Relaxed structures from a DFT study of interstitial B at the 90° Shockley partial in Si (Fd-3m)

They can include metastable forms and reference structures, such as a clean host or a free molecule. Learned potentials proposed many of the starting structures, and made any amorphous part.

The defect in the dipole's cell (BSi576, charge -1), relaxed in r2SCAN:
577
Lattice="18.8602 -18.9094 0.0129 21.0645 18.9094 -0.0214 0 0 15.3992" pbc="T T T"
Si 19.648 -16.154 0.016
Si 21.834 -15.356 0.016
Si 21.739 -13.001 0.009
Si 17.31 -12.194 0.01
Si 23.921 -12.178 0.007
Si 10.556 -9.864 0.007
Si 17.27 -9.829 0.007
Si 23.885 -9.842 0.003
Si 19.492 -9.049 0.006
Si 19.517 -6.689 0.007
Si 28.3 -6.022 0.002
Si 8.257 -5.891 0.005
Si 15.07 -5.892 0.001
Si 21.741 -5.902 0.004
Si 28.331 -3.712 0.006
Si 34.771 -3.574 -0.004
Si 15.165 -3.527 0.001
Si 21.842 -3.542 0.006
Si 3.678 -2.765 0.017
Si 17.438 -2.752 0.004
Si 30.467 -2.82 0.024
Si 24.067 -2.743 -0.001
Si 30.054 -0.496 0.009
Si 17.737 -0.402 0.014
Si 24.467 -0.403 0.006
Si 1.092 0.393 0.033
Si 19.978 0.397 0.005
Si 27.091 2.631 0.007
Si 20.267 2.747 0.008
Si 7.345 2.786 -0.003
Si 34.05 2.754 -0.01
Si 13.747 2.895 0.013
Si 29.417 3.367 0.025
Si 22.523 3.533 0.012
Si 15.954 3.611 0.005
Si 36.258 3.566 -0.011
Si 29.399 5.778 0.011
Si 16.016 5.948 0.003
Si 22.625 5.892 0.004
Si 31.632 6.648 -0.008
Si 18.227 6.717 0
Si 24.876 6.657 0.009
Si 24.898 9.027 0.001
Si 18.244 9.064 -0.001
Si 13.848 9.827 -0.003
Si 27.134 9.81 0.009
Si 20.454 9.851 -0.005
Si 13.819 12.158 0.003
Si 20.416 12.208 -0.008
Si 27.103 12.189 -0.004
Si 15.998 12.985 -0.011
Si 22.628 12.99 -0.008
Si 22.533 15.349 -0.009
Si 18.085 16.15 -0.014
Si 3.355 -0.404 0.081
Si 7.63 0.422 0.068
Si 13.344 0.614 0.26
Si 11.133 0.616 1.253
Si 11.716 -3.428 1.802
Si 31.209 0.346 1.83
Si 10.581 2.868 1.757
Si 16.335 -16.137 1.94
Si 18.535 -15.346 1.942
Si 18.429 -12.99 1.936
Si 25.029 -12.963 1.919
Si 13.957 -12.197 1.935
Si 20.633 -12.206 1.934
Si 20.591 -9.852 1.93
Si 13.923 -9.824 1.925
Si 27.187 -9.821 1.9
Si 9.434 -9.051 1.936
Si 22.794 -9.063 1.93
Si 29.407 -9.096 1.92
Si 16.155 -9.038 1.936
Si 29.395 -6.777 1.924
Si 16.176 -6.669 1.938
Si 22.807 -6.72 1.93
Si 9.434 -6.645 1.924
Si 25.014 -5.956 1.919
Si 31.584 -5.98 1.937
Si 18.419 -5.896 1.935
Si 11.685 -5.828 1.865
Si 31.536 -3.651 1.922
Si 25.063 -3.619 1.918
Si 4.833 -3.544 1.945
Si 18.518 -3.535 1.941
Si 27.269 -2.928 1.928
Si 33.678 -2.779 1.92
Si 14.052 -2.702 1.905
Si 20.767 -2.748 1.934
Si 21.034 -0.396 1.935
Si 33.421 -0.419 1.887
Si 23.3 0.381 1.897
Si 37.714 0.41 1.921
Si 23.635 2.725 1.926
Si 30.668 2.654 1.941
Si 4.083 2.756 1.932
Si 16.969 2.758 1.933
Si 19.197 3.548 1.932
Si 25.942 3.453 1.917
Si 32.878 3.527 1.923
Si 6.233 3.604 1.902
Si 12.715 3.731 1.917
Si 26.005 5.834 1.919
Si 19.299 5.904 1.925
Si 32.8 5.893 1.918
Si 12.738 6.038 1.923
Si 28.273 6.588 1.939
Si 21.527 6.693 1.925
Si 8.347 6.766 1.858
Si 14.949 6.752 1.926
Si 28.277 8.998 1.927
Si 14.947 9.083 1.929
Si 21.556 9.054 1.921
Si 23.784 9.834 1.921
Si 17.147 9.862 1.919
Si 17.103 12.207 1.914
Si 23.755 12.201 1.919
Si 19.299 12.998 1.915
Si 25.979 12.997 1.92
Si 19.2 15.351 1.909
Si 21.391 16.143 1.912
Si 21.084 18.504 1.924
Si 7.055 -2.712 1.953
Si 27.737 -0.646 2.001
Si 14.525 -0.373 2.005
Si 4.485 0.409 2
Si 16.741 0.404 1.959
Si 6.796 -0.345 2.105
Si 29.772 -0.631 3.324
Si 11.233 -0.344 3.46
Si 9.474 3.683 3.692
Si 26.086 -9.077 3.835
Si 12.779 -9.032 3.843
Si 26.079 -6.752 3.846
Si 12.79 -6.633 3.822
Si 28.29 -3.757 3.848
Si 34.784 -3.571 3.839
Si 8.308 -3.396 3.85
Si 30.419 -2.874 3.818
Si 10.656 -2.652 3.75
Si 24.304 -0.418 3.841
Si 26.55 0.284 3.816
Si 1.106 0.401 3.85
Si 34.428 0.405 3.816
Si 27.03 2.62 3.849
Si 13.689 2.783 3.822
Si 34.047 2.754 3.849
Si 22.529 3.533 3.843
Si 36.259 3.561 3.849
Si 15.994 5.912 3.848
Si 22.634 5.897 3.844
Si 9.456 6.008 3.759
Si 31.622 6.63 3.845
Si 18.21 6.695 3.846
Si 24.887 6.663 3.836
Si 11.648 6.774 3.846
Si 18.233 9.047 3.84
Si 24.915 9.041 3.839
Si 11.641 9.093 3.849
Si 20.445 9.839 3.844
Si 27.157 9.839 3.84
Si 20.407 12.196 3.838
Si 27.147 12.235 3.838
Si 16.003 12.99 3.838
Si 22.618 12.98 3.84
Si 22.516 15.338 3.837
Si 18.096 16.154 3.836
Si 19.656 -16.148 3.869
Si 21.841 -15.346 3.869
Si 15.094 -12.987 3.861
Si 21.74 -12.996 3.86
Si 17.312 -12.2 3.864
Si 23.931 -12.2 3.855
Si 10.549 -9.877 3.859
Si 23.888 -9.858 3.852
Si 17.273 -9.838 3.858
Si 19.494 -9.056 3.857
Si 19.519 -6.697 3.857
Si 28.296 -6.059 3.857
Si 15.051 -5.869 3.861
Si 21.74 -5.907 3.856
Si 8.321 -5.812 3.858
Si 21.838 -3.552 3.858
Si 15.121 -3.493 3.868
Si 3.653 -2.773 3.86
Si 24.063 -2.77 3.852
Si 17.412 -2.741 3.866
Si 3.338 -0.411 3.868
Si 17.706 -0.391 3.924
Si 36.672 -0.393 3.856
Si 13.43 0.425 3.898
Si 19.97 0.398 3.879
Si 20.273 2.748 3.854
Si 7.302 2.889 3.853
Si 29.407 3.291 3.885
Si 15.904 3.558 3.852
Si 29.392 5.732 3.865
Si 13.846 9.855 3.853
Si 13.815 12.189 3.858
Si 7.709 0.599 4.121
Si 9.911 0.606 5.123
B 29.547 -0.287 5.237
Si 10.452 2.85 5.624
Si 11.705 -3.438 5.736
Si 27.63 -0.548 5.722
Si 33.353 -0.429 5.708
Si 12.665 3.584 5.749
Si 8.362 6.748 5.71
Si 16.333 -16.144 5.799
Si 18.534 -15.349 5.799
Si 18.431 -12.991 5.791
Si 25.03 -12.948 5.793
Si 13.943 -12.211 5.782
Si 20.637 -12.203 5.788
Si 13.914 -9.835 5.768
Si 20.595 -9.847 5.784
Si 27.197 -9.829 5.754
Si 9.43 -9.056 5.782
Si 22.802 -9.054 5.778
Si 29.404 -9.067 5.786
Si 16.149 -9.05 5.779
Si 9.431 -6.654 5.78
Si 16.175 -6.682 5.776
Si 22.819 -6.706 5.781
Si 29.393 -6.746 5.795
Si 18.417 -5.907 5.78
Si 25.031 -5.932 5.774
Si 31.57 -5.923 5.782
Si 11.677 -5.835 5.759
Si 4.817 -3.562 5.775
Si 25.1 -3.591 5.782
Si 31.523 -3.575 5.786
Si 18.52 -3.548 5.78
Si 27.321 -2.877 5.776
Si 20.766 -2.754 5.781
Si 33.688 -2.778 5.757
Si 7.025 -2.716 5.766
Si 14.012 -2.696 5.816
Si 21.042 -0.403 5.79
Si 4.324 0.402 5.821
Si 16.58 0.411 5.849
Si 23.277 0.393 5.772
Si 37.769 0.411 5.76
Si 23.612 2.739 5.771
Si 4.088 2.768 5.781
Si 16.955 2.753 5.78
Si 19.192 3.541 5.775
Si 25.904 3.484 5.752
Si 32.861 3.499 5.786
Si 6.244 3.626 5.798
Si 12.709 5.929 5.754
Si 19.297 5.901 5.771
Si 25.988 5.857 5.763
Si 32.782 5.873 5.772
Si 28.252 6.612 5.763
Si 14.917 6.709 5.769
Si 21.529 6.684 5.769
Si 21.555 9.045 5.766
Si 28.268 9.011 5.762
Si 14.931 9.053 5.77
Si 17.139 9.833 5.762
Si 23.785 9.821 5.765
Si 17.107 12.179 5.751
Si 23.749 12.188 5.761
Si 19.301 12.987 5.763
Si 25.971 12.981 5.761
Si 19.208 15.343 5.757
Si 21.401 16.141 5.766
Si 21.148 18.51 5.773
Si 6.531 -0.379 5.879
Si 14.26 -0.334 5.946
Si 30.633 2.636 5.868
Si 31.134 0.306 6.231
Si 9.815 -0.377 7.307
Si 10.404 -2.686 7.593
Si 26.612 0.339 7.646
Si 34.465 0.351 7.614
Si 9.471 3.673 7.583
Si 9.447 5.996 7.635
Si 19.663 -16.15 7.722
Si 21.846 -15.348 7.719
Si 15.076 -13.001 7.712
Si 21.75 -12.99 7.712
Si 17.297 -12.205 7.714
Si 23.933 -12.161 7.709
Si 10.547 -9.874 7.71
Si 17.263 -9.84 7.709
Si 23.904 -9.819 7.705
Si 12.782 -9.057 7.693
Si 19.487 -9.054 7.708
Si 26.11 -9.037 7.68
Si 12.81 -6.671 7.671
Si 19.513 -6.694 7.709
Si 26.126 -6.697 7.697
Si 8.256 -5.891 7.703
Si 15.064 -5.897 7.702
Si 21.738 -5.905 7.706
Si 28.339 -5.932 7.716
Si 28.389 -3.587 7.732
Si 34.791 -3.622 7.665
Si 8.181 -3.517 7.694
Si 15.162 -3.531 7.702
Si 21.837 -3.547 7.709
Si 3.68 -2.768 7.717
Si 17.434 -2.755 7.705
Si 24.067 -2.758 7.703
Si 17.734 -0.404 7.715
Si 24.346 -0.407 7.685
Si 36.699 -0.408 7.661
Si 1.121 0.398 7.748
Si 19.974 0.398 7.705
Si 20.266 2.748 7.703
Si 26.995 2.683 7.684
Si 34.018 2.697 7.712
Si 7.347 2.786 7.698
Si 13.75 2.893 7.711
Si 29.319 3.414 7.713
Si 22.522 3.533 7.701
Si 36.23 3.544 7.704
Si 15.957 3.612 7.701
Si 29.358 5.81 7.699
Si 22.625 5.893 7.698
Si 16.017 5.95 7.695
Si 31.606 6.633 7.694
Si 11.652 6.738 7.674
Si 18.229 6.718 7.696
Si 24.876 6.653 7.696
Si 24.897 9.023 7.693
Si 11.645 9.06 7.679
Si 18.244 9.066 7.692
Si 13.842 9.85 7.688
Si 20.457 9.846 7.693
Si 27.134 9.803 7.692
Si 13.807 12.189 7.693
Si 20.418 12.202 7.689
Si 27.103 12.184 7.688
Si 16.009 12.954 7.671
Si 22.631 12.983 7.69
Si 22.534 15.343 7.69
Si 18.093 16.138 7.676
Si 30.596 -2.825 7.809
Si 3.373 -0.405 7.789
Si 7.631 0.422 7.77
Si 13.347 0.612 7.96
Si 31.164 -0.601 8.405
Si 11.136 0.614 8.951
Si 33.344 -0.605 9.425
Si 11.716 -3.427 9.502
Si 10.584 2.866 9.455
Si 16.335 -16.149 9.636
Si 18.535 -15.348 9.64
Si 18.43 -12.991 9.634
Si 25.032 -12.963 9.619
Si 13.899 -12.259 9.633
Si 20.636 -12.2 9.632
Si 13.893 -9.866 9.624
Si 20.599 -9.844 9.629
Si 27.188 -9.823 9.6
Si 16.132 -9.064 9.635
Si 29.405 -9.101 9.615
Si 9.43 -9.046 9.635
Si 22.806 -9.044 9.63
Si 29.396 -6.782 9.622
Si 16.162 -6.687 9.637
Si 22.828 -6.694 9.629
Si 9.432 -6.642 9.623
Si 18.408 -5.907 9.635
Si 25.041 -5.912 9.621
Si 11.683 -5.826 9.564
Si 4.833 -3.55 9.644
Si 25.124 -3.561 9.627
Si 18.51 -3.543 9.64
Si 33.748 -2.9 9.622
Si 20.759 -2.752 9.635
Si 14.052 -2.7 9.605
Si 21.02 -0.398 9.641
Si 27.54 -0.434 9.618
Si 23.281 0.391 9.623
Si 37.706 0.398 9.609
Si 23.615 2.738 9.63
Si 4.089 2.755 9.633
Si 16.973 2.76 9.631
Si 32.731 3.374 9.623
Si 19.203 3.549 9.634
Si 25.91 3.484 9.636
Si 6.237 3.604 9.602
Si 12.718 3.727 9.615
Si 32.723 5.792 9.614
Si 19.301 5.907 9.625
Si 25.989 5.858 9.627
Si 12.741 6.033 9.62
Si 28.25 6.623 9.64
Si 21.532 6.689 9.627
Si 8.348 6.765 9.556
Si 14.951 6.752 9.618
Si 28.266 9.019 9.624
Si 14.947 9.084 9.616
Si 21.557 9.05 9.622
Si 23.787 9.826 9.622
Si 17.15 9.857 9.618
Si 17.106 12.2 9.614
Si 23.755 12.194 9.619
Si 19.302 12.99 9.613
Si 25.98 12.989 9.618
Si 19.199 15.341 9.606
Si 21.39 16.137 9.609
Si 21.081 18.498 9.619
Si 31.592 -6.025 9.676
Si 31.58 -3.709 9.716
Si 27.339 -2.794 9.651
Si 7.054 -2.714 9.652
Si 14.528 -0.372 9.707
Si 4.492 0.408 9.709
Si 16.745 0.405 9.662
Si 30.369 2.649 9.695
Si 6.8 -0.347 9.809
Si 29.735 0.357 9.916
Si 11.234 -0.344 11.159
Si 10.655 -2.651 11.45
Si 34.29 0.338 11.423
Si 9.475 3.678 11.391
Si 23.89 -9.856 11.55
Si 26.087 -9.073 11.532
Si 12.776 -9.032 11.54
Si 26.084 -6.745 11.544
Si 12.79 -6.633 11.519
Si 28.298 -6.044 11.54
Si 8.307 -3.396 11.55
Si 36.587 -0.411 11.495
Si 34.002 2.704 11.519
Si 13.691 2.783 11.522
Si 36.223 3.532 11.527
Si 15.907 3.56 11.549
Si 15.995 5.914 11.544
Si 9.455 6.002 11.457
Si 31.611 6.634 11.544
Si 18.211 6.697 11.549
Si 11.648 6.765 11.54
Si 24.914 9.042 11.549
Si 11.642 9.081 11.542
Si 18.232 9.051 11.545
Si 20.445 9.838 11.546
Si 20.405 12.195 11.541
Si 27.146 12.236 11.542
Si 22.617 12.977 11.541
Si 22.512 15.335 11.537
Si 18.1 16.146 11.536
Si 19.658 -16.151 11.564
Si 21.842 -15.348 11.565
Si 15.074 -13.011 11.551
Si 21.74 -12.997 11.557
Si 17.296 -12.213 11.555
Si 23.931 -12.199 11.552
Si 10.549 -9.873 11.554
Si 17.265 -9.849 11.553
Si 19.489 -9.06 11.553
Si 19.517 -6.7 11.553
Si 15.05 -5.87 11.559
Si 21.74 -5.904 11.552
Si 8.32 -5.811 11.558
Si 28.318 -3.736 11.552
Si 34.805 -3.607 11.58
Si 15.121 -3.492 11.566
Si 21.841 -3.548 11.554
Si 30.461 -2.881 11.625
Si 3.651 -2.777 11.559
Si 24.067 -2.758 11.552
Si 17.412 -2.74 11.566
Si 3.33 -0.415 11.569
Si 17.711 -0.389 11.629
Si 24.309 -0.405 11.565
Si 26.548 0.332 11.581
Si 1.092 0.395 11.55
Si 13.43 0.426 11.598
Si 19.979 0.399 11.595
Si 20.276 2.75 11.561
Si 26.993 2.673 11.587
Si 7.303 2.886 11.553
Si 29.321 3.435 11.64
Si 22.534 3.533 11.563
Si 29.357 5.823 11.592
Si 22.635 5.897 11.553
Si 24.887 6.663 11.559
Si 13.856 9.818 11.556
Si 27.154 9.841 11.55
Si 13.833 12.14 11.576
Si 16.011 12.962 11.553
Si 7.711 0.596 11.823
Si 29.899 -0.624 12.031
Si 9.912 0.605 12.824
Si 27.797 -0.622 13.345
Si 10.452 2.849 13.325
Si 27.192 -9.84 13.449
Si 11.706 -3.436 13.435
Si 33.402 -0.427 13.437
Si 37.688 0.396 13.431
Si 12.664 3.584 13.449
Si 8.359 6.739 13.406
Si 16.319 -16.15 13.476
Si 18.524 -15.357 13.485
Si 18.424 -12.997 13.483
Si 25.026 -12.953 13.49
Si 13.951 -12.202 13.474
Si 20.63 -12.209 13.482
Si 20.59 -9.853 13.48
Si 13.92 -9.827 13.463
Si 9.432 -9.052 13.482
Si 22.796 -9.061 13.474
Si 29.4 -9.083 13.474
Si 16.154 -9.045 13.476
Si 29.388 -6.768 13.477
Si 9.432 -6.651 13.479
Si 16.179 -6.678 13.473
Si 22.812 -6.713 13.477
Si 31.583 -5.99 13.497
Si 18.422 -5.903 13.477
Si 25.02 -5.938 13.469
Si 11.678 -5.833 13.457
Si 31.532 -3.667 13.528
Si 4.816 -3.562 13.476
Si 25.085 -3.597 13.478
Si 18.525 -3.544 13.477
Si 27.302 -2.905 13.471
Si 33.668 -2.787 13.474
Si 7.024 -2.716 13.466
Si 14.013 -2.694 13.515
Si 20.771 -2.75 13.48
Si 21.07 -0.4 13.503
Si 4.319 0.399 13.518
Si 16.581 0.413 13.549
Si 23.317 0.386 13.517
Si 23.623 2.734 13.495
Si 30.652 2.674 13.502
Si 4.084 2.764 13.479
Si 16.955 2.756 13.481
Si 19.192 3.543 13.48
Si 25.914 3.478 13.517
Si 32.87 3.519 13.462
Si 6.24 3.622 13.495
Si 12.708 5.929 13.455
Si 19.296 5.902 13.474
Si 25.993 5.854 13.493
Si 32.796 5.888 13.462
Si 28.248 6.637 13.509
Si 14.92 6.697 13.471
Si 21.527 6.686 13.476
Si 14.938 9.035 13.477
Si 21.554 9.047 13.47
Si 28.265 9.027 13.483
Si 17.139 9.835 13.473
Si 23.783 9.824 13.471
Si 17.107 12.182 13.475
Si 23.748 12.19 13.465
Si 19.299 12.993 13.467
Si 25.971 12.982 13.465
Si 19.205 15.351 13.466
Si 21.398 16.143 13.466
Si 21.096 18.506 13.456
Si 6.528 -0.381 13.578
Si 14.26 -0.332 13.646
Si 31.211 0.365 13.608
Si 9.814 -0.377 15.007
Si 10.404 -2.686 15.293
Si 9.468 3.674 15.283
Si 9.445 5.997 15.335
Si 15.093 -12.98 15.405
Si 26.089 -9.071 15.375
Si 12.792 -9.047 15.39
Si 12.815 -6.664 15.368
Si 26.089 -6.743 15.389
Si 8.182 -3.517 15.394
Si 36.677 -0.395 15.385
Si 26.861 0.254 15.373
Si 34.452 0.403 15.355
Si 11.649 6.741 15.374
Si 11.642 9.063 15.379
